Relaxed structures from a DFT study of GaAs (F-43m); in shear on (001) along [100]

They can include metastable forms, forms that only their symmetry keeps from distorting, and reference structures, such as a clean host or a free molecule. Many lattices were held, and may come from another functional.

The crystal (GaAs), relaxed in r2SCAN with its shear strain held at 1.4% and its other strains free:
{"group": "C2", "cell": {"a": 5.668, "b": 5.669, "c": 3.982, "beta": 134.57}, "sites": [["As", "2b", 0, 0.7491, 0.5], ["Ga", "2a", 0, 0.0009, 0]]}

The crystal (GaAs), relaxed in r2SCAN with its shear strain held at 3.5% and its other strains free:
{"group": "C2", "cell": {"a": 5.667, "b": 5.667, "c": 3.941, "beta": 133.92}, "sites": [["As", "2b", 0, 0.7477, 0.5], ["Ga", "2a", 0, 0.0023, 0]]}

The crystal (GaAs), relaxed in r2SCAN with its shear strain held at 7% and its other strains free:
{"group": "C2", "cell": {"a": 5.662, "b": 5.657, "c": 3.879, "beta": 132.73}, "sites": [["As", "2b", 0, 0.7454, 0.5], ["Ga", "2a", 0, 0.0046, 0]]}

The crystal (GaAs), relaxed in r2SCAN with its shear strain held at 10.5% and its other strains free:
{"group": "C2", "cell": {"a": 5.652, "b": 5.642, "c": 3.821, "beta": 131.42}, "sites": [["As", "2b", 0, 0.7432, 0.5], ["Ga", "2a", 0, 0.0068, 0]]}

The crystal (GaAs), relaxed in r2SCAN with its shear strain held at 14% and its other strains free:
{"group": "C2", "cell": {"a": 5.637, "b": 5.621, "c": 3.769, "beta": 129.97}, "sites": [["As", "2b", 0, 0.741, 0.5], ["Ga", "2a", 0, 0.009, 0]]}

The crystal (GaAs), relaxed in r2SCAN with its shear strain held at 17.5% and its other strains free:
{"group": "C2", "cell": {"a": 5.622, "b": 5.602, "c": 3.723, "beta": 128.44}, "sites": [["As", "2b", 0, 0.7389, 0.5], ["Ga", "2a", 0, 0.0111, 0]]}

The crystal (GaAs), relaxed in r2SCAN with its shear strain held at 21% and its other strains free:
{"group": "C2", "cell": {"a": 5.596, "b": 5.584, "c": 3.677, "beta": 126.8}, "sites": [["As", "2b", 0, 0.7363, 0.5], ["Ga", "2a", 0, 0.0137, 0]]}

The crystal (GaAs), relaxed in r2SCAN with its shear strain held at 24.5% and its other strains free:
{"group": "C2", "cell": {"a": 5.573, "b": 5.559, "c": 3.631, "beta": 125.18}, "sites": [["As", "2b", 0, 0.733, 0.5], ["Ga", "2a", 0, 0.017, 0]]}

The crystal (GaAs), relaxed in r2SCAN with its shear strain held at 28% and its other strains free:
{"group": "C2", "cell": {"a": 5.549, "b": 5.529, "c": 3.582, "beta": 123.56}, "sites": [["As", "2b", 0, 0.7293, 0.5], ["Ga", "2a", 0, 0.0207, 0]]}

The crystal (GaAs), relaxed in r2SCAN with its shear strain held at 31.5% and its other strains free:
{"group": "C2", "cell": {"a": 5.52, "b": 5.511, "c": 3.528, "beta": 121.94}, "sites": [["As", "2b", 0, 0.7249, 0.5], ["Ga", "2a", 0, 0.0251, 0]]}

The crystal (GaAs), relaxed in r2SCAN with its shear strain held at 35% and its other strains free:
{"group": "C2", "cell": {"a": 5.501, "b": 5.51, "c": 3.439, "beta": 120.75}, "sites": [["As", "2b", 0, 0.7175, 0.5], ["Ga", "2a", 0, 0.0325, 0]]}

The crystal (GaAs), relaxed in r2SCAN with its shear strain held at 33.25% and its other strains free:
{"group": "C2", "cell": {"a": 5.5, "b": 5.513, "c": 3.492, "beta": 121.16}, "sites": [["As", "2b", 0, 0.722, 0.5], ["Ga", "2a", 0, 0.028, 0]]}

The crystal (GaAs), relaxed in r2SCAN with its shear strain held at 29.89% and its other strains free:
{"group": "C2", "cell": {"a": 5.531, "b": 5.52, "c": 3.553, "beta": 122.67}, "sites": [["As", "2b", 0, 0.727, 0.5], ["Ga", "2a", 0, 0.023, 0]]}

The crystal (GaAs), relaxed in PBEsol with its shear strain held at 1.4% and its other strains free:
{"group": "C2", "cell": {"a": 5.661, "b": 5.661, "c": 3.976, "beta": 134.59}, "sites": [["As", "2b", 0, 0.749, 0.5], ["Ga", "2a", 0, 0.001, 0]]}

The crystal (GaAs), relaxed in PBEsol with its shear strain held at 3.5% and its other strains free:
{"group": "C2", "cell": {"a": 5.661, "b": 5.658, "c": 3.936, "beta": 133.94}, "sites": [["As", "2b", 0, 0.7476, 0.5], ["Ga", "2a", 0, 0.0024, 0]]}

The crystal (GaAs), relaxed in PBEsol with its shear strain held at 7% and its other strains free:
{"group": "C2", "cell": {"a": 5.652, "b": 5.649, "c": 3.873, "beta": 132.73}, "sites": [["As", "2b", 0, 0.7451, 0.5], ["Ga", "2a", 0, 0.0049, 0]]}

The crystal (GaAs), relaxed in PBEsol with its shear strain held at 10.5% and its other strains free:
{"group": "C2", "cell": {"a": 5.641, "b": 5.634, "c": 3.815, "beta": 131.41}, "sites": [["As", "2b", 0, 0.7426, 0.5], ["Ga", "2a", 0, 0.0074, 0]]}

The crystal (GaAs), relaxed in PBEsol with its shear strain held at 14% and its other strains free:
{"group": "C2", "cell": {"a": 5.627, "b": 5.614, "c": 3.762, "beta": 129.97}, "sites": [["As", "2b", 0, 0.7404, 0.5], ["Ga", "2a", 0, 0.0096, 0]]}

The crystal (GaAs), relaxed in PBEsol with its shear strain held at 17.5% and its other strains free:
{"group": "C2", "cell": {"a": 5.605, "b": 5.593, "c": 3.711, "beta": 128.44}, "sites": [["As", "2b", 0, 0.7374, 0.5], ["Ga", "2a", 0, 0.0126, 0]]}

The crystal (GaAs), relaxed in PBEsol with its shear strain held at 21% and its other strains free:
{"group": "C2", "cell": {"a": 5.583, "b": 5.559, "c": 3.661, "beta": 126.88}, "sites": [["As", "2b", 0, 0.7341, 0.5], ["Ga", "2a", 0, 0.0159, 0]]}

The crystal (GaAs), relaxed in PBEsol with its shear strain held at 24.5% and its other strains free:
{"group": "C2", "cell": {"a": 5.567, "b": 5.522, "c": 3.607, "beta": 125.41}, "sites": [["As", "2b", 0, 0.7297, 0.5], ["Ga", "2a", 0, 0.0203, 0]]}

The crystal (GaAs), relaxed in PBEsol with its shear strain held at 28% and its other strains free:
{"group": "C2", "cell": {"a": 5.551, "b": 5.486, "c": 3.551, "beta": 123.95}, "sites": [["As", "2b", 0, 0.7248, 0.5], ["Ga", "2a", 0, 0.0252, 0]]}

The crystal (GaAs), relaxed in PBEsol with its shear strain held at 31.5% and its other strains free:
{"group": "C2", "cell": {"a": 5.569, "b": 5.43, "c": 3.479, "beta": 122.96}, "sites": [["As", "2b", 0, 0.7174, 0.5], ["Ga", "2a", 0, 0.0326, 0]]}

The crystal (GaAs), relaxed in PBEsol with its shear strain held at 29.75% and its other strains free:
{"group": "C2", "cell": {"a": 5.546, "b": 5.472, "c": 3.517, "beta": 123.3}, "sites": [["As", "2b", 0, 0.7218, 0.5], ["Ga", "2a", 0, 0.0282, 0]]}

The crystal (GaAs), relaxed in PBEsol with its shear strain held at 26.39% and its other strains free:
{"group": "C2", "cell": {"a": 5.554, "b": 5.506, "c": 3.577, "beta": 124.58}, "sites": [["As", "2b", 0, 0.7272, 0.5], ["Ga", "2a", 0, 0.0228, 0]]}

The crystal (GaAs), relaxed in RPBE with its shear strain held at 1.4% and its other strains free:
{"group": "C2", "cell": {"a": 5.806, "b": 5.806, "c": 4.077, "beta": 134.59}, "sites": [["As", "2b", 0, 0.7492, 0.5], ["Ga", "2a", 0, 0.0008, 0]]}

The crystal (GaAs), relaxed in RPBE with its shear strain held at 3.5% and its other strains free:
{"group": "C2", "cell": {"a": 5.805, "b": 5.801, "c": 4.036, "beta": 133.94}, "sites": [["As", "2b", 0, 0.7479, 0.5], ["Ga", "2a", 0, 0.0021, 0]]}

The crystal (GaAs), relaxed in RPBE with its shear strain held at 7% and its other strains free:
{"group": "C2", "cell": {"a": 5.799, "b": 5.795, "c": 3.972, "beta": 132.75}, "sites": [["As", "2b", 0, 0.7458, 0.5], ["Ga", "2a", 0, 0.0042, 0]]}

The crystal (GaAs), relaxed in RPBE with its shear strain held at 10.5% and its other strains free:
{"group": "C2", "cell": {"a": 5.79, "b": 5.782, "c": 3.914, "beta": 131.44}, "sites": [["As", "2b", 0, 0.7438, 0.5], ["Ga", "2a", 0, 0.0062, 0]]}

The crystal (GaAs), relaxed in RPBE with its shear strain held at 14% and its other strains free:
{"group": "C2", "cell": {"a": 5.777, "b": 5.766, "c": 3.861, "beta": 130.01}, "sites": [["As", "2b", 0, 0.7418, 0.5], ["Ga", "2a", 0, 0.0082, 0]]}

The crystal (GaAs), relaxed in RPBE with its shear strain held at 17.5% and its other strains free:
{"group": "C2", "cell": {"a": 5.761, "b": 5.756, "c": 3.814, "beta": 128.47}, "sites": [["As", "2b", 0, 0.7397, 0.5], ["Ga", "2a", 0, 0.0103, 0]]}

The crystal (GaAs), relaxed in RPBE with its shear strain held at 21% and its other strains free:
{"group": "C2", "cell": {"a": 5.732, "b": 5.748, "c": 3.767, "beta": 126.8}, "sites": [["As", "2b", 0, 0.7375, 0.5], ["Ga", "2a", 0, 0.0125, 0]]}

The crystal (GaAs), relaxed in RPBE with its shear strain held at 24.5% and its other strains free:
{"group": "C2", "cell": {"a": 5.692, "b": 5.741, "c": 3.722, "beta": 125.0}, "sites": [["As", "2b", 0, 0.7352, 0.5], ["Ga", "2a", 0, 0.0148, 0]]}

The crystal (GaAs), relaxed in RPBE with its shear strain held at 31.5% and its other strains free:
{"group": "C2", "cell": {"a": 5.584, "b": 5.753, "c": 3.6, "beta": 121.44}, "sites": [["As", "2b", 0, 0.727, 0.5], ["Ga", "2a", 0, 0.023, 0]]}

The crystal (GaAs), relaxed in RPBE with its shear strain held at 28% and its other strains free:
{"group": "C2", "cell": {"a": 5.647, "b": 5.732, "c": 3.671, "beta": 123.21}, "sites": [["As", "2b", 0, 0.7318, 0.5], ["Ga", "2a", 0, 0.0182, 0]]}
